Relaxed structures from a DFT study of these cases:
- an As dangling bond (backed by one Al, one Ga and one In) with added Cl near the interface of Al2O3 on As-terminated In0.5Ga0.5As(001)
- an As dangling bond (backed by one Al, one Ga and one In) near the interface of Al2O3 on As-terminated In0.5Ga0.5As(001)

They can include metastable forms and reference structures, such as a clean host or a free molecule. Learned potentials proposed many of the starting structures, and made any amorphous part.

A periodic cell (Al58As56ClGa24H3In24O81, charge -4), relaxed in r2SCAN:
247
Lattice="11.849 0 0 0 11.7451 0 -0.5169 -0.4714 31.2563" pbc="T T T"
As 0.807 0.622 0.229
As 8.148 7.789 0.236
As 7.983 1.986 0.291
As 10.649 4.787 0.411
As 0.721 6.41 0.519
As 9.686 9.681 0.647
As 3.536 9.621 0.725
In 11.792 2.692 1.55
In 5.571 3.043 1.549
In 5.792 8.725 1.579
Ga 2.767 5.408 1.684
Ga 2.627 11.624 1.661
Ga 8.547 11.709 1.738
Ga 9.002 5.928 1.824
In 11.772 8.547 1.866
As 7.37 4.355 3.018
As 4.167 7.066 3.029
As 4.14 1.337 3.056
As 10.096 1.314 3.119
As 7.295 10.134 3.222
As 1.427 4.055 3.267
As 1.411 10.113 3.291
As 10.15 7.257 3.485
Ga 8.663 2.765 4.504
In 5.705 5.663 4.595
Ga 2.812 8.531 4.564
In 5.641 11.598 4.618
Ga 2.829 2.682 4.679
In 11.711 5.569 4.72
In 11.579 11.537 4.672
Ga 8.656 8.688 4.763
As 7.307 1.31 6.043
As 1.412 1.224 6.113
As 9.999 4.141 6.085
As 4.168 4.174 6.131
As 1.452 7.117 6.103
As 7.266 7.144 6.114
As 4.112 10.042 6.074
As 10.029 10.113 6.209
Ga 8.652 5.644 7.53
In 5.743 2.712 7.609
In 11.64 2.699 7.554
Ga 2.776 5.645 7.561
In 5.697 8.619 7.598
In 11.668 8.567 7.579
Ga 2.756 11.489 7.567
Ga 8.645 11.602 7.573
As 4.125 1.218 9.034
As 10.043 1.256 9.047
As 1.373 4.2 9.002
As 4.111 7.103 9.038
As 10.035 7.068 8.989
As 7.305 10.11 9.024
As 7.307 4.219 9.065
As 1.404 10.043 9.056
Ga 8.678 8.579 10.422
Ga 2.747 2.727 10.45
Ga 8.693 2.74 10.498
In 11.593 5.604 10.513
Ga 2.75 8.541 10.517
In 11.643 11.515 10.52
In 5.663 5.647 10.562
In 5.739 11.548 10.555
As 1.381 1.309 11.93
As 7.269 7.186 11.928
As 4.164 9.989 11.942
As 10.065 9.963 11.901
As 7.349 1.308 11.981
As 4.071 4.132 12.001
As 10.041 4.129 12.022
As 1.343 7.07 11.959
Ga 8.569 5.645 13.339
Ga 2.793 11.532 13.274
Ga 8.798 11.536 13.327
In 5.774 2.773 13.519
Ga 2.644 5.574 13.458
In -0.213 8.545 13.47
In -0.214 2.651 13.572
In 5.725 8.588 13.566
As 1.417 10.162 14.74
As 4.152 1.165 14.783
As 9.913 7.047 14.821
As 7.388 10.22 14.839
As 3.962 7.078 14.885
As 10.056 1.114 14.96
As 7.274 4.356 14.962
As 1.331 4.155 15.097
Ga 9.058 3.077 16.321
Ga 8.744 8.711 16.255
Ga 2.833 8.826 16.251
In 5.715 -0.183 16.431
Ga 2.774 2.464 16.383
In 5.538 5.702 16.457
In 11.416 5.657 16.469
In -0.133 11.44 16.471
As 0.706 7.911 17.413
As 6.582 7.93 17.536
H 8.498 0.426 17.733
As 2.042 0.514 17.716
As 7.421 1.502 17.675
As 4.543 3.564 17.677
As 10.602 9.421 17.832
As 4.664 9.571 17.842
As 10.038 4.693 18.505
H 1.019 7.624 18.87
Al 3.068 4.026 19.413
O 9.712 -0.14 19.834
O 1.491 4.76 19.821
O 0.022 2.126 19.916
O 6.998 5.979 19.935
Al 6.964 7.91 19.948
Al 1.559 1.142 19.985
Al -0.11 3.926 19.982
Al 7.445 1.844 20.116
Al 8.776 5.866 20.141
O 6.985 9.697 20.185
O 4.547 0.396 20.391
Al 10.413 1.273 20.448
O 2.792 2.502 20.404
O 8.772 7.656 20.549
Al 8.384 10.756 20.496
O 9.087 2.475 20.566
O 3.894 5.228 20.559
Al 5.686 10.898 20.655
Al 4.452 2.011 20.824
O 6.072 2.826 20.764
O 7.182 0.258 20.926
Al 5.544 5.801 20.901
Al 2.215 5.917 21.062
O 5.493 7.574 21.117
O 1.093 0.008 21.243
O 2.671 7.613 21.392
O 0.435 6.442 21.616
O 8.808 5.037 21.75
O 11.287 3.809 21.793
Al 9.829 8.394 21.816
O -0.291 8.975 21.821
Al 4.184 8.384 22.024
O 4.797 10.09 22.044
O 9.148 10.055 21.965
Al 9.314 3.375 22.143
O 10.513 1.082 22.278
Al 1.102 7.949 22.341
Al 0.676 10.494 22.322
O 6.243 5.16 22.446
O 4.349 2.774 22.529
Al 6.166 3.356 22.515
O 2.098 4.958 22.6
O 7.795 2.598 22.74
Al 0.267 5.096 22.713
Al 7.897 5.96 22.997
O 1.968 9.508 22.987
Al 9.82 11.307 23.012
Al 2.832 3.486 23.106
O 9.295 7.24 23.09
Al -0.375 2.204 23.332
O 1.338 2.666 23.454
Al 4.831 11.037 23.605
O 4.102 7.762 23.724
O 11.373 10.847 23.714
O 5.903 0.813 23.772
O 10.067 3.184 23.837
O 8.518 0.054 24.054
Al 7.484 1.518 24.098
O 1.203 7.462 24.06
O 3.563 0.567 24.169
O 7.068 7.135 24.237
O 6.087 3.182 24.368
O -0.375 5.284 24.362
O 6.179 10.078 24.387
O 8.239 4.932 24.475
Al 2.586 8.654 24.548
Al 4.656 1.974 24.571
O 3.336 3.398 24.834
Al 5.388 7.229 24.811
Al 8.79 7.659 24.755
O 3.795 10.008 24.842
O 0 1.44 24.921
O 9.071 9.325 24.887
Al 7.792 10.429 24.989
Al 9.927 4.547 25.07
Al 6.643 4.626 25.2
Al -0.135 -0.236 25.325
Al 1.513 2.408 25.332
O 5.127 5.539 25.338
Al 0.766 6.29 25.302
Al 3.022 -0.294 25.695
O 7.911 1.695 25.875
O 2.353 5.867 25.869
O 1.332 10.73 25.878
O 9.616 6.703 25.968
Al 5.365 9.889 26.011
Al 3.638 4.763 26.083
O 2.474 1.286 26.326
O 5.371 8.14 26.327
O 2.254 8.434 26.305
O 4.97 1.943 26.366
O 0.914 3.606 26.388
O 10.379 0.124 26.484
O 9.843 3.55 26.549
Al 9.561 1.75 26.642
O 7.105 10.337 26.618
O 6.791 4.068 26.836
Al 6.574 2.301 26.886
O 0.262 6.81 26.901
O 4.403 11.093 26.908
O 11.135 9.247 27.241
Al 10.502 7.564 27.281
Al 1.139 9.52 27.334
Al 2.13 6.925 27.468
Al 3.48 1.989 27.636
O 3.426 3.804 27.613
O 3.896 6.311 27.839
Al 10.652 10.834 27.949
Al 5.165 7.544 28.042
Al 1.188 3.656 28.089
O 8.539 8.412 28.214
Al 7.737 9.974 28.231
O 9.406 1.937 28.42
Al 9.743 3.716 28.417
Al 6.775 4.847 28.42
O 6.634 6.591 28.392
O 0.493 11.069 28.372
O 6.907 1.969 28.539
O 1.825 2.031 28.656
O 1.668 5.413 28.701
O 1.811 8.396 28.661
O 9.076 11.088 28.696
Al 4.759 11.152 28.682
O -0.437 4.095 28.793
O 8.482 4.915 28.824
O 4.672 9.097 28.769
O 4.481 1.263 28.943
O 10.362 6.743 28.872
Al 8.46 6.853 29.105
O 6.566 11.06 29.057
Al 3.707 4.894 29.182
O 2.97 10.989 29.202
Al 8.026 0.757 29.272
O 5.476 4.066 29.284
Al 1.542 0.393 29.402
Al -0.049 5.756 29.381
Al 3.068 9.226 29.63
Al 5.625 2.326 29.805
H 9.584 9.454 30.476
Cl 4.275 6.558 30.583
As 3.054 3.341 31.222

A periodic cell (Al58As56ClGa24H3In24O81, charge -3, net moment 1 μB), relaxed in r2SCAN:
247
Lattice="11.849 0 0 0 11.7451 0 -0.5169 -0.4714 31.2563" pbc="T T T"
As 0.832 0.647 0.249
As 7.976 2 0.304
As 8.157 7.782 0.262
As 10.669 4.815 0.418
As 0.741 6.435 0.507
As 3.583 9.67 0.721
As 9.688 9.689 0.663
In 11.812 2.722 1.559
In 5.599 3.068 1.559
In 5.819 8.738 1.584
Ga 2.787 5.433 1.678
Ga 2.662 11.66 1.67
Ga 8.559 -0.016 1.755
Ga 9.028 5.949 1.849
In 11.794 8.572 1.866
As 7.393 4.381 3.04
As 4.184 7.094 3.035
As 10.112 1.346 3.131
As 4.164 1.372 3.074
As 7.307 10.157 3.239
As 1.449 4.089 3.275
As 1.438 10.139 3.292
As 10.179 7.288 3.501
Ga 8.685 2.798 4.527
In 5.727 5.699 4.605
Ga 2.832 8.563 4.575
In 5.662 11.629 4.633
Ga 2.852 2.72 4.689
In 11.739 5.604 4.733
In 11.605 11.568 4.673
Ga 8.682 8.723 4.772
As 1.432 1.26 6.124
As 7.326 1.341 6.066
As 4.188 4.213 6.147
As 10.022 4.187 6.111
As 1.474 7.153 6.125
As 7.289 7.183 6.128
As 4.13 10.079 6.094
As 10.052 10.151 6.221
Ga 8.667 -0.11 7.588
In 11.665 2.737 7.564
In 5.762 2.751 7.621
Ga 2.802 5.681 7.577
Ga 8.674 5.697 7.553
In 11.688 8.609 7.59
In 5.722 8.658 7.61
Ga 2.772 11.529 7.582
As 1.401 4.235 9.025
As 10.048 7.134 9.028
As 4.142 1.26 9.058
As 10.061 1.299 9.06
As 7.328 4.26 9.081
As 4.135 7.145 9.056
As 1.419 10.085 9.079
As 7.328 10.146 9.053
Ga 2.767 2.764 10.479
Ga 8.713 2.783 10.504
In 11.616 5.65 10.514
Ga 2.768 8.581 10.526
Ga 8.697 8.642 10.48
In 11.654 11.561 10.53
In 5.69 5.692 10.569
In 5.753 11.582 10.57
As 1.383 1.351 11.958
As 7.362 1.36 11.995
As 4.097 4.185 12.024
As 10.065 4.17 12.03
As 1.356 7.116 11.972
As 7.298 7.205 11.969
As 4.176 10.026 11.963
As 10.07 10.064 11.971
Ga 2.791 -0.183 13.28
Ga 8.785 -0.104 13.402
Ga 8.625 5.674 13.371
In 5.786 2.806 13.529
Ga 2.655 5.62 13.461
In -0.202 8.592 13.476
In -0.193 2.725 13.587
In 5.747 8.622 13.57
As 4.142 1.21 14.778
As 1.412 10.206 14.762
As 3.983 7.104 14.885
As 9.948 7.09 14.852
As 7.404 10.254 14.864
As 7.293 4.391 15.002
As 10.084 1.239 15.061
As 1.353 4.209 15.122
Ga 2.847 8.852 16.237
Ga 8.761 8.746 16.28
In 5.647 -0.204 16.393
Ga 2.78 2.499 16.393
Ga 8.795 2.959 16.42
In 5.517 5.723 16.497
In 11.493 5.751 16.5
In -0.117 11.477 16.533
As 0.742 7.966 17.462
As 6.577 7.953 17.516
As 2.075 0.54 17.73
As 4.553 3.567 17.692
H 8.422 0.362 17.753
As 7.324 1.413 17.754
As 4.652 9.577 17.845
As 10.62 9.447 17.876
As 10.006 4.584 18.362
H 1.061 7.677 18.916
Al 3.044 3.991 19.415
O 9.659 -0.19 19.76
O 1.447 4.709 19.785
Al -0.144 3.829 19.917
O 6.933 5.937 19.875
Al 6.939 7.881 19.919
Al 1.572 1.101 20.014
O 0.006 2.033 19.952
Al 8.702 5.78 20.043
Al 7.451 1.791 20.192
O 6.966 9.664 20.18
O 4.552 0.37 20.381
O 2.785 2.478 20.429
O 8.778 7.566 20.441
Al 10.42 1.128 20.512
Al 8.372 10.717 20.504
O 9.119 2.381 20.568
O 3.855 5.198 20.558
Al 5.68 10.866 20.68
Al 4.452 1.982 20.83
O 6.065 2.8 20.759
Al 5.506 5.784 20.89
O 7.173 0.209 20.973
Al 2.167 5.878 21.045
O 5.468 7.556 21.093
O 1.149 -0.046 21.264
O 2.654 7.565 21.389
O 0.401 6.428 21.595
O 11.195 3.856 21.674
O 8.776 5.008 21.675
Al 9.86 8.31 21.688
O -0.282 8.954 21.8
O 9.151 9.942 21.895
Al 4.158 8.358 22.021
Al 9.333 3.357 22.074
O 4.779 10.064 22.051
O 10.537 0.827 22.301
Al 1.095 7.916 22.344
Al 0.673 10.465 22.349
O 6.24 5.161 22.428
O 4.338 2.756 22.525
Al 6.152 3.362 22.5
O 2.027 4.886 22.561
O 7.788 2.617 22.698
Al 0.205 5.051 22.661
Al 7.925 5.943 22.969
O 9.316 7.217 23.012
O 1.972 9.46 22.991
Al 2.771 3.413 23.057
Al 9.755 10.948 23.215
Al 11.456 1.952 23.351
O 1.28 2.574 23.414
Al 4.803 11.024 23.608
O 5.884 0.81 23.749
O 10.095 3.042 23.744
O 4.104 7.735 23.719
O 11.422 10.737 23.805
O 8.484 0.094 24.028
Al 7.463 1.541 24.064
O 1.184 7.412 24.056
O 3.548 0.549 24.167
O 7.097 7.148 24.186
O 6.1 3.171 24.349
O 11.419 5.233 24.329
O 8.289 4.901 24.448
O 6.156 10.088 24.397
Al 4.641 1.968 24.549
O 9.075 9.501 24.54
Al 8.81 7.783 24.63
Al 2.58 8.612 24.556
O 3.293 3.374 24.791
Al 5.411 7.209 24.785
O 3.78 9.984 24.853
O 0.011 1.365 24.978
Al 9.95 4.345 24.964
Al 7.742 10.51 24.984
Al 6.674 4.612 25.183
Al 1.505 2.384 25.32
O 5.146 5.516 25.306
Al 0.736 6.228 25.287
Al -0.122 -0.304 25.401
Al 3.032 -0.304 25.708
O 2.343 5.846 25.847
O 7.879 1.667 25.872
O 1.365 10.718 25.946
Al 3.634 4.745 26.039
O 9.548 6.996 25.957
Al 5.355 9.857 26.015
O 2.477 1.282 26.323
O 4.955 1.966 26.347
O 0.891 3.602 26.349
O 5.383 8.11 26.306
O 2.242 8.409 26.31
O 10.34 0.07 26.499
O 9.841 3.481 26.5
O 7.149 10.267 26.614
Al 9.522 1.689 26.653
O 6.814 4.063 26.819
Al 6.557 2.301 26.888
O 0.241 6.78 26.879
O 4.438 11.103 26.892
Al 10.521 7.592 27.28
O 11.146 9.268 27.257
Al 2.122 6.909 27.448
Al 1.157 9.519 27.368
Al 3.468 2.001 27.628
O 3.409 3.81 27.582
O 3.893 6.31 27.819
Al 5.171 7.532 28.031
Al 10.637 10.831 28.003
Al 1.177 3.661 28.057
O 8.513 8.449 28.323
Al 7.722 9.988 28.272
O 9.384 1.933 28.417
Al 9.735 3.704 28.381
Al 6.78 4.843 28.406
O 6.64 6.585 28.39
O 0.475 11.084 28.405
O 6.887 1.989 28.546
O 1.813 2.045 28.645
O 1.658 5.406 28.682
O 1.815 8.382 28.669
O 4.681 9.097 28.738
O 9.059 11.108 28.733
Al 4.749 11.167 28.672
O -0.453 4.096 28.757
O 8.49 4.907 28.805
O 4.463 1.273 28.934
O 10.356 6.751 28.859
O 6.548 11.094 29.043
Al 8.457 6.857 29.115
Al 3.698 4.906 29.156
O 2.96 10.98 29.166
Al 7.999 0.776 29.288
O 5.461 4.081 29.257
Al 1.544 0.406 29.406
Al -0.062 5.751 29.369
Al 3.086 9.216 29.624
Al 5.594 2.348 29.809
H 9.575 9.454 30.489
Cl 4.244 6.581 30.562
As 3.078 3.351 31.222

A periodic cell (Al58As56ClGa24H3In24O81, charge -2), relaxed in r2SCAN:
247
Lattice="11.849 0 0 0 11.7451 0 -0.5169 -0.4714 31.2563" pbc="T T T"
As 0.84 0.656 0.26
As 7.979 2.005 0.296
As 8.168 7.794 0.268
As 10.69 4.849 0.431
As 0.763 6.463 0.507
As 3.603 9.688 0.716
As 9.697 9.706 0.667
In -0.021 2.744 1.557
In 5.62 3.086 1.56
In 5.837 8.754 1.579
Ga 2.798 5.454 1.685
Ga 2.684 11.68 1.667
Ga 8.567 0.005 1.764
Ga 9.047 5.975 1.864
In 11.812 8.6 1.866
As 4.199 7.12 3.045
As 4.181 1.397 3.08
As 10.124 1.378 3.14
As 7.412 4.405 3.051
As 7.315 10.178 3.247
As 1.459 4.111 3.285
As 1.459 10.165 3.297
As 10.2 7.322 3.51
Ga 8.706 2.832 4.544
In 5.749 5.729 4.609
Ga 2.851 8.592 4.585
In 5.68 11.66 4.638
Ga 2.872 2.749 4.692
In 11.759 5.638 4.737
In 11.627 11.6 4.671
Ga 8.701 8.758 4.776
As 1.451 1.292 6.134
As 7.344 1.37 6.081
As 10.043 4.237 6.136
As 1.491 7.184 6.142
As 7.31 7.218 6.139
As 4.148 10.116 6.113
As 4.207 4.246 6.155
As 10.071 10.189 6.228
Ga 8.689 -0.074 7.597
In 5.782 2.789 7.625
In 11.692 2.778 7.57
Ga 2.826 5.714 7.585
Ga 8.694 5.752 7.576
In 5.747 8.695 7.618
In 11.706 8.651 7.595
Ga 2.789 11.568 7.596
As 1.431 4.268 9.047
As 4.162 1.305 9.078
As 10.082 1.343 9.067
As 7.35 4.297 9.091
As 4.155 7.185 9.066
As 10.063 7.205 9.068
As 1.434 10.124 9.096
As 7.35 10.183 9.076
In 11.672 -0.134 10.532
Ga 2.792 2.801 10.506
Ga 8.738 2.826 10.507
In 11.641 5.697 10.514
Ga 2.789 8.62 10.53
Ga 8.711 8.709 10.534
In 5.77 -0.125 10.58
In 5.72 5.738 10.566
As 1.396 1.388 11.982
As 7.381 1.411 12.006
As 4.136 4.238 12.045
As 10.091 4.214 12.035
As 1.375 7.161 11.981
As 7.324 7.231 11.999
As 4.193 10.062 11.975
As 10.087 10.167 12.031
Ga 2.803 -0.153 13.287
Ga 8.674 5.71 13.391
Ga 8.768 -0.015 13.466
In 5.809 2.844 13.545
Ga 2.678 5.669 13.463
In -0.183 8.64 13.478
In -0.162 2.795 13.591
In 5.767 8.66 13.573
As 4.153 1.247 14.774
As 1.422 10.245 14.779
As 4.008 7.14 14.892
As 9.977 7.14 14.865
As 7.423 10.285 14.887
As 7.332 4.428 15.044
As 10.117 1.353 15.138
As 1.392 4.252 15.129
Ga 2.856 8.878 16.242
Ga 8.784 8.78 16.304
In 5.635 -0.19 16.373
Ga 2.8 2.526 16.395
Ga 8.69 2.938 16.481
In 5.513 5.751 16.527
In 11.53 5.786 16.482
In -0.099 -0.238 16.572
As 0.762 7.984 17.483
As 6.586 7.98 17.509
As 2.106 0.558 17.727
As 4.572 3.58 17.695
H 8.413 0.352 17.782
As 7.303 1.39 17.804
As 4.662 9.605 17.845
As 10.644 9.469 17.905
As 9.992 4.527 18.263
H 1.088 7.699 18.937
Al 3.03 3.964 19.405
O 1.421 4.679 19.749
O 9.637 -0.222 19.756
O 6.887 5.91 19.833
O -0.003 1.986 19.936
Al -0.152 3.77 19.876
Al 6.92 7.861 19.909
Al 1.574 1.071 20.015
Al 8.641 5.726 19.995
O 6.955 9.638 20.188
Al 7.443 1.771 20.25
O 4.544 0.347 20.378
O 2.776 2.457 20.421
O 8.779 7.506 20.399
Al 10.416 1.082 20.517
O 9.125 2.352 20.549
O 3.827 5.177 20.542
Al 8.359 10.687 20.517
Al 5.665 10.84 20.692
Al 4.434 1.953 20.844
O 6.041 2.779 20.757
Al 5.475 5.762 20.877
O 7.161 0.177 20.989
Al 2.142 5.854 21.025
O 5.453 7.534 21.079
O 1.143 -0.082 21.251
O 2.641 7.538 21.377
O 11.16 3.872 21.608
O 8.745 4.978 21.628
O 0.382 6.411 21.568
Al 9.856 8.262 21.661
O -0.295 8.927 21.791
O 9.141 9.89 21.885
Al 9.331 3.338 22.05
Al 4.141 8.332 22.02
O 4.763 10.038 22.052
O 10.535 0.785 22.295
Al 1.086 7.892 22.335
Al 0.659 10.438 22.347
O 6.225 5.14 22.404
O 4.317 2.737 22.524
Al 6.134 3.344 22.497
O 1.998 4.851 22.531
Al 0.18 5.029 22.632
O 7.776 2.582 22.663
Al 7.908 5.913 22.946
O 9.297 7.182 22.987
O 1.961 9.433 22.984
Al 2.745 3.389 23.056
Al 9.734 10.868 23.236
Al 11.44 1.895 23.363
O 1.254 2.544 23.406
Al 4.787 10.999 23.612
O 5.868 0.79 23.732
O 10.098 3.022 23.707
O 4.092 7.708 23.713
O 11.412 10.704 23.809
O 8.471 0.06 24.013
Al 7.452 1.512 24.045
O 1.176 7.38 24.042
O 3.535 0.526 24.166
O 7.084 7.114 24.171
O 6.097 3.15 24.334
O 11.406 5.209 24.304
O 8.283 4.868 24.416
O 6.142 10.067 24.398
Al 4.627 1.947 24.545
O 9.056 9.473 24.522
Al 8.794 7.75 24.613
Al 2.567 8.585 24.554
O 3.273 3.353 24.785
Al 5.399 7.182 24.781
Al 9.944 4.317 24.942
O 3.765 9.959 24.852
O -0.004 1.336 24.992
Al 7.726 10.488 24.988
Al 6.671 4.591 25.174
Al 1.49 2.362 25.323
O 5.139 5.487 25.298
Al 0.728 6.196 25.274
Al -0.135 -0.337 25.41
Al 3.022 -0.324 25.71
O 2.336 5.825 25.837
O 7.868 1.641 25.853
O 9.534 6.973 25.943
Al 3.625 4.723 26.037
Al 5.341 9.831 26.017
O 1.357 10.698 25.951
O 2.467 1.264 26.322
O 4.945 1.956 26.339
O 0.876 3.588 26.343
O 5.374 8.083 26.301
O 2.226 8.385 26.305
O 10.315 0.034 26.491
O 9.832 3.453 26.476
Al 9.509 1.659 26.642
O 7.139 10.241 26.614
O 6.819 4.044 26.809
Al 6.55 2.281 26.877
O 0.228 6.753 26.861
O 4.433 11.09 26.885
O 11.136 9.245 27.246
Al 10.513 7.566 27.266
Al 2.107 6.885 27.443
Al 1.146 9.498 27.369
Al 3.455 1.985 27.629
O 3.395 3.792 27.58
O 3.883 6.289 27.813
Al 5.162 7.51 28.031
Al 10.619 10.802 28.001
Al 1.165 3.647 28.052
O 8.505 8.433 28.322
Al 7.708 9.968 28.276
O 9.373 1.915 28.402
Al 9.727 3.685 28.356
Al 6.778 4.824 28.398
O 6.636 6.566 28.389
O 0.452 11.065 28.407
O 6.876 1.97 28.535
O 1.801 2.031 28.643
O 1.642 5.391 28.677
O 1.806 8.362 28.667
O 4.672 9.084 28.723
O 9.045 11.09 28.734
Al 4.738 11.152 28.667
O -0.467 4.077 28.753
O 8.486 4.885 28.801
O 10.348 6.732 28.85
O 4.452 1.258 28.933
O 6.537 11.081 29.043
Al 8.453 6.842 29.113
O 2.943 10.963 29.148
O 5.454 4.065 29.246
Al 3.695 4.894 29.153
Al 7.986 0.758 29.283
Al 1.529 0.39 29.399
Al -0.078 5.731 29.375
Al 3.079 9.2 29.615
Al 5.588 2.332 29.801
Cl 4.249 6.586 30.55
H 9.58 9.473 30.493
As 3.085 3.359 31.234

A periodic cell (Al58As56ClGa24H3In24O81), relaxed in r2SCAN:
247
Lattice="11.849 0 0 0 11.7451 0 -0.5169 -0.4714 31.2563" pbc="T T T"
As 3.541 3.65 0.162
As 7.895 1.999 0.277
As 8.125 7.724 0.261
As 1.955 1.707 0.382
As 10.629 4.795 0.404
As 0.711 6.4 0.483
As 3.563 9.616 0.687
As 9.626 9.655 0.651
In 5.801 8.659 1.56
In 5.645 2.923 1.73
Ga 8.467 11.688 1.727
In 11.719 2.834 1.752
Ga 2.654 5.401 1.817
Ga 2.964 11.662 1.79
Ga 9.009 5.934 1.864
In 11.765 8.549 1.863
As 10.08 1.268 3.114
As 7.386 4.396 3.091
As 4.157 7.058 3.064
As 7.272 10.106 3.243
As 1.433 10.198 3.216
As 4.29 1.313 3.32
As 1.401 4.094 3.455
As 10.178 7.271 3.512
Ga 8.707 2.81 4.552
Ga 2.821 8.596 4.568
In 5.722 5.712 4.673
In 11.63 11.562 4.706
Ga 2.862 2.702 4.809
Ga 8.691 8.721 4.784
In 5.778 11.546 4.818
In 11.712 5.667 4.869
As 7.403 1.355 6.139
As 1.426 1.246 6.193
As 4.204 4.221 6.213
As 10.018 4.192 6.178
As 1.492 7.214 6.175
As 7.302 7.198 6.166
As 4.12 10.05 6.159
As 10.063 10.151 6.238
In 11.678 2.753 7.632
Ga 2.819 5.713 7.625
Ga 8.67 5.719 7.62
Ga 8.723 -0.103 7.654
In 5.793 2.756 7.675
In 5.735 8.649 7.677
In 11.694 8.643 7.655
Ga 2.78 11.524 7.651
As 4.164 1.268 9.104
As 10.091 1.313 9.125
As 1.423 4.261 9.073
As 7.343 4.271 9.137
As 4.149 7.152 9.119
As 10.053 7.174 9.094
As 1.428 10.099 9.149
As 7.348 10.161 9.098
Ga 2.792 2.783 10.529
In -0.169 -0.155 10.596
In 5.771 -0.156 10.625
Ga 8.737 2.802 10.555
In 5.714 5.707 10.621
In 11.635 5.682 10.562
Ga 2.786 8.594 10.584
Ga 8.705 8.685 10.566
As 1.407 1.374 12.012
As 7.377 1.387 12.041
As 1.37 7.144 12.027
As 7.319 7.213 12.027
As 4.195 10.034 12.018
As 4.126 4.209 12.077
As 10.089 4.193 12.073
As 10.083 10.139 12.062
Ga 2.807 -0.171 13.322
Ga 8.669 5.699 13.422
Ga 8.771 -0.037 13.498
Ga 2.677 5.646 13.501
In -0.181 8.634 13.528
In -0.154 2.774 13.624
In 5.803 2.821 13.578
In 5.766 8.625 13.622
As 4.146 1.231 14.808
As 1.431 10.239 14.828
As 4.012 7.097 14.944
As 9.975 7.127 14.892
As 7.424 10.261 14.909
As 7.323 4.41 15.066
As 10.132 1.326 15.16
As 1.394 4.234 15.163
Ga 2.853 8.846 16.279
Ga 8.791 8.77 16.332
In 5.634 -0.214 16.385
Ga 2.787 2.506 16.425
Ga 8.701 2.921 16.475
In 11.53 5.772 16.502
In -0.086 -0.246 16.632
In 5.522 5.708 16.591
As 0.762 7.962 17.513
As 6.586 7.964 17.514
H 8.426 0.323 17.75
As 2.123 0.57 17.798
As 7.319 1.361 17.775
As 4.563 3.504 17.768
As 10.649 9.451 17.945
As 4.668 9.59 17.87
As 9.972 4.508 18.249
H 1.093 7.677 18.964
Al 2.998 3.964 19.434
O 9.605 -0.244 19.741
O 1.393 4.674 19.736
O 6.871 5.902 19.824
Al -0.178 3.753 19.855
Al 6.911 7.854 19.907
O -0.01 1.967 19.961
Al 8.625 5.718 19.98
Al 1.572 1.073 20.085
Al 7.458 1.755 20.202
O 6.936 9.627 20.181
O 4.52 0.376 20.308
O 8.764 7.495 20.401
Al 10.401 1.05 20.499
O 9.131 2.334 20.527
Al 8.326 10.679 20.522
O 2.736 2.515 20.638
O 3.807 5.181 20.55
Al 5.62 10.837 20.61
O 6.096 2.814 20.706
Al 4.492 1.989 20.755
Al 5.465 5.758 20.873
O 7.121 0.177 20.953
Al 2.112 5.862 21.02
O 5.441 7.527 21.072
O 1.145 -0.095 21.293
O 2.616 7.541 21.381
O 11.131 3.877 21.58
O 8.733 4.971 21.612
O 0.363 6.415 21.564
Al 9.839 8.261 21.655
O -0.317 8.928 21.827
O 9.118 9.884 21.888
Al 9.326 3.332 22.015
Al 4.128 8.334 21.988
O 4.721 10.049 21.994
O 10.51 0.727 22.278
O 6.229 5.146 22.401
Al 1.061 7.879 22.355
Al 0.644 10.428 22.375
O 4.404 2.683 22.489
Al 6.171 3.348 22.461
O 1.964 4.795 22.485
O 7.786 2.566 22.646
Al 0.16 5.019 22.604
Al 2.707 3.239 22.747
Al 7.917 5.915 22.93
O 9.302 7.174 22.986
O 1.929 9.413 23.016
Al 9.736 10.862 23.23
Al 11.412 1.848 23.329
O 1.232 2.45 23.291
Al 4.779 10.992 23.555
O 5.879 0.76 23.735
O 10.09 2.993 23.671
O 4.092 7.719 23.691
O 11.415 10.727 23.847
O 8.475 0.058 24.017
Al 7.452 1.506 24.028
O 3.522 0.516 24.093
O 1.189 7.322 24.052
O 7.096 7.103 24.18
O 6.116 3.15 24.312
O 11.395 5.189 24.284
O 6.128 10.03 24.34
Al 4.62 1.949 24.429
O 8.295 4.867 24.406
Al 2.571 8.557 24.531
O 9.055 9.471 24.518
O 3.224 3.322 24.603
Al 8.807 7.748 24.608
Al 5.404 7.19 24.743
O 3.744 9.968 24.827
Al 9.943 4.28 24.898
Al 7.705 10.475 24.943
O -0.026 1.393 24.997
Al 6.672 4.604 25.142
Al 1.514 2.409 25.185
O 5.128 5.489 25.243
Al 0.767 6.096 25.274
Al -0.138 -0.279 25.426
Al 3.012 -0.295 25.66
O 7.863 1.654 25.843
Al 3.6 4.651 25.8
O 2.426 5.896 25.834
O 9.549 7.017 25.963
Al 5.32 9.852 25.955
O 1.334 10.788 26.063
O 2.466 1.32 26.226
O 0.936 3.705 26.193
O 4.93 1.973 26.255
O 5.369 8.103 26.266
O 2.205 8.443 26.288
O 10.326 0.056 26.521
O 9.837 3.449 26.453
Al 9.493 1.664 26.629
O 7.108 10.267 26.577
Al 6.527 2.309 26.818
O 6.782 4.074 26.794
O 4.42 11.109 26.839
O 0.278 6.718 26.872
Al 10.578 7.566 27.246
O 11.159 9.268 27.314
O 3.478 3.87 27.434
Al 2.148 6.956 27.394
Al 1.152 9.518 27.371
Al 3.481 2.057 27.495
Al 1.108 3.683 27.927
O 3.854 6.477 27.941
Al 5.206 7.589 27.984
Al 10.596 10.836 28.035
Al 7.663 10.012 28.248
Al 9.682 3.709 28.317
O 9.324 1.941 28.391
Al 6.713 4.803 28.408
O 6.576 6.55 28.423
O 8.381 8.459 28.372
O 6.824 2.031 28.5
O 1.802 2.119 28.502
O 0.354 11.169 28.615
Al 4.721 11.193 28.602
O 11.354 4.113 28.663
O 1.689 5.319 28.655
O 1.795 8.391 28.662
O 4.69 9.114 28.746
O 9.006 11.117 28.737
O 8.439 4.895 28.788
O 10.334 6.752 28.829
O 4.386 1.292 28.861
Al 3.631 4.983 28.962
O 6.505 11.158 28.993
Al 8.413 6.843 29.079
O 2.925 10.978 29.077
Al 7.934 0.799 29.236
Al 1.605 0.491 29.289
O 5.342 4.071 29.259
Al -0.069 5.741 29.32
Al 3.076 9.236 29.584
Al 5.528 2.326 29.759
H 9.492 9.411 30.467
Cl 3.937 6.163 30.818
